Relaxed surfaces of RuIr3Zn12 (P-6m2)

Miller indices refer to the conventional cell with roughly a = 5.4 Å, c = 8.7 Å. A slab's termination, or an adsorbate's site, needn't be the most stable one. Unless it was free, the lattice is the bulk crystal's, which may come from another functional.

A (0001) slab (3 Ir, 1 Ru and 12 Zn atoms), relaxed in r2SCAN with the first 8 atoms held:
16
Lattice="5.3698 0 0 -2.6849 4.6504 0 0 0 20.9436" pbc="T T F"
Zn 1.344 0.776 5.861
Zn 4.026 0.776 5.861
Zn 2.685 3.099 5.861
Ir 0 3.1 6.034
Zn 0 1.578 8.128
Zn -1.318 3.861 8.128
Zn 1.318 3.861 8.128
Ir 2.685 1.55 8.176
Zn 1.342 0.775 10.274
Zn 4.028 0.775 10.274
Zn 2.685 3.101 10.274
Ru 0 3.1 10.465
Ir 2.685 1.55 12.316
Zn 0 1.527 12.6
Zn -1.362 3.887 12.6
Zn 1.362 3.887 12.6

A (0001) slab with C added as an adsorbate (1 C, 3 Ir, 1 Ru and 12 Zn atoms), relaxed in r2SCAN with the first 8 atoms held:
17
Lattice="5.3698 0 0 -2.6849 4.6504 0 0 0 20.9436" pbc="T T F"
Zn 0 1.549 5.871
Zn -1.344 3.876 5.871
Zn 1.344 3.876 5.871
Ir 2.685 1.55 6.099
Zn 1.346 0.777 8.138
Zn 4.024 0.777 8.138
Ru 0 3.1 8.138
Zn 2.685 3.096 8.138
Zn 0 1.562 10.309
Ir 2.685 1.55 10.296
Zn -1.332 3.869 10.309
Zn 1.332 3.869 10.309
Zn 1.341 0.774 12.572
Zn 4.029 0.774 12.572
Zn 2.685 3.102 12.572
Ir 0 3.1 13
C 0 3.1 14.69

A (0001) slab with C added as an adsorbate (1 C, 3 Ir, 1 Ru and 12 Zn atoms), relaxed in r2SCAN with the first 8 atoms held:
17
Lattice="5.3698 0 0 -2.6849 4.6504 0 0 0 20.9436" pbc="T T F"
Zn 0 1.549 5.871
Zn -1.344 3.876 5.871
Zn 1.344 3.876 5.871
Ir 2.685 1.55 6.099
Zn 1.346 0.777 8.138
Zn 4.024 0.777 8.138
Ru 0 3.1 8.138
Zn 2.685 3.096 8.138
Zn 0 1.505 10.251
Ir 2.685 1.503 10.285
Zn -1.293 3.816 10.371
Zn 1.293 3.816 10.371
Zn 2.685 3.02 12.464
Zn 1.282 0.794 12.63
Zn 4.088 0.794 12.63
Ir 0 3.068 12.695
C 0 4.379 13.87

A (0001) slab (3 Ir, 1 Ru and 12 Zn atoms), relaxed in r2SCAN with the first 8 atoms held:
16
Lattice="5.3698 0 0 -2.6849 4.6504 0 0 0 20.9436" pbc="T T F"
Zn 0 1.549 5.871
Zn -1.344 3.876 5.871
Zn 1.344 3.876 5.871
Ir 2.685 1.55 6.099
Zn 1.346 0.777 8.138
Zn 4.024 0.777 8.138
Ru 0 3.1 8.138
Zn 2.685 3.096 8.138
Zn 0 1.593 10.303
Ir 2.685 1.556 10.303
Zn -1.309 3.862 10.299
Zn 1.309 3.862 10.299
Ir 0 3.109 12.395
Zn 1.34 0.782 12.587
Zn 4.03 0.782 12.587
Zn 2.685 3.11 12.588

A (0001) slab with CH3 added as an adsorbate (1 C, 3 H, 3 Ir, 1 Ru and 12 Zn atoms), relaxed in r2SCAN with the first 8 atoms held:
20
Lattice="5.3698 0 0 -2.6849 4.6504 0 0 0 20.9436" pbc="T T F"
Zn 1.344 0.776 5.861
Zn 4.026 0.776 5.861
Zn 2.685 3.099 5.861
Ir 0 3.1 6.034
Zn 0 1.578 8.128
Zn -1.318 3.861 8.128
Zn 1.318 3.861 8.128
Ir 2.685 1.55 8.176
Zn 1.35 0.78 10.266
Zn 4.019 0.779 10.266
Zn 2.685 3.091 10.266
Ru 0 3.1 10.469
Ir 2.685 1.55 12.447
Zn 0 1.522 12.536
Zn -1.367 3.889 12.536
Zn 1.367 3.889 12.537
C 2.691 1.546 14.615
H 2.556 0.537 15
H 3.631 1.932 15.007
H 1.886 2.166 15.006

A (0001) slab with CH3 added as an adsorbate (1 C, 3 H, 3 Ir, 1 Ru and 12 Zn atoms), relaxed in r2SCAN with the first 8 atoms held:
20
Lattice="5.3698 0 0 -2.6849 4.6504 0 0 0 20.9436" pbc="T T F"
Zn 0 1.549 5.871
Zn -1.344 3.876 5.871
Zn 1.344 3.876 5.871
Ir 2.685 1.55 6.099
Zn 1.346 0.777 8.138
Zn 4.024 0.777 8.138
Ru 0 3.1 8.138
Zn 2.685 3.096 8.138
Zn 0 1.574 10.286
Ir 2.685 1.55 10.305
Zn -1.322 3.863 10.286
Zn 1.322 3.863 10.286
Zn 1.331 0.766 12.528
Zn 4.041 0.769 12.528
Ir 0 3.1 12.508
Zn 2.683 3.115 12.528
C 0 3.1 14.645
H 0.821 2.494 15.025
H -0.935 2.693 15.025
H 0.115 4.114 15.025
